Relaxed crystal structures

In2Sn5Bi2 (C2/m), relaxed in r2SCAN+rVV10:
{"group": "C2/m", "cell": {"a": 13.225, "b": 5.28, "c": 7.495, "beta": 105.62}, "sites": [["In", "4i", 0.2083, 0, 0.3261], ["Sn", "2a", 0, 0, 0], ["Sn", "4i", 0.1062, 0, 0.6535], ["Sn", "4i", 0.4296, 0, 0.6477], ["Bi", "4i", 0.3526, 0, 0.0512]]}

Ti4ZnBi2 (I4/mcm), relaxed in PBEsol:
{"group": "I4/mcm", "cell": {"a": 10.466, "c": 4.886}, "sites": [["Ti", "16k", 0.0861, 0.2066, 0], ["Zn", "4a", 0, 0, 0.25], ["Bi", "8h", 0.1386, 0.6386, 0]]}

Nd3MnBi5 (P63/mcm), relaxed in PBEsol:
{"group": "P6_3/mcm", "cell": {"a": 9.507, "c": 6.363}, "sites": [["Nd", "6g", 0.3806, 0, 0.25], ["Mn", "2b", 0, 0, 0], ["Bi", "4d", "1/3", "2/3", 0], ["Bi", "6g", 0.7476, 0, 0.25]]}

Ho10Tl3Bi3 (P-62m), relaxed in r2SCAN+rVV10:
{"group": "P-62m", "cell": {"a": 8.896, "c": 6.519}, "sites": [["Ho", "3f", 0.2374, 0, 0], ["Ho", "3g", 0.7634, 0, 0.5], ["Ho", "4h", "1/3", "2/3", 0.2427], ["Tl", "3f", 0.6072, 0, 0], ["Bi", "3g", 0.3954, 0, 0.5]]}

La4Pt2Bi (Cmcm), relaxed in r2SCAN+rVV10:
{"group": "Cmcm", "cell": {"a": 4.368, "b": 14.015, "c": 14.498}, "sites": [["La", "4a", 0, 0, 0], ["La", "4c", 0, 0.4372, 0.25], ["La", "8f", 0, 0.2655, 0.6132], ["Pt", "8f", 0, 0.3692, 0.0589], ["Bi", "4c", 0, 0.1122, 0.25]]}

La4Pt2Bi (I-42d), relaxed in r2SCAN+rVV10:
{"group": "I-42d", "cell": {"a": 9.641, "c": 9.006}, "sites": [["La", "16e", 0.9339, 0.1789, 0.3298], ["Pt", "8d", 0.6054, 0.25, 0.125], ["Bi", "4a", 0, 0, 0]]}
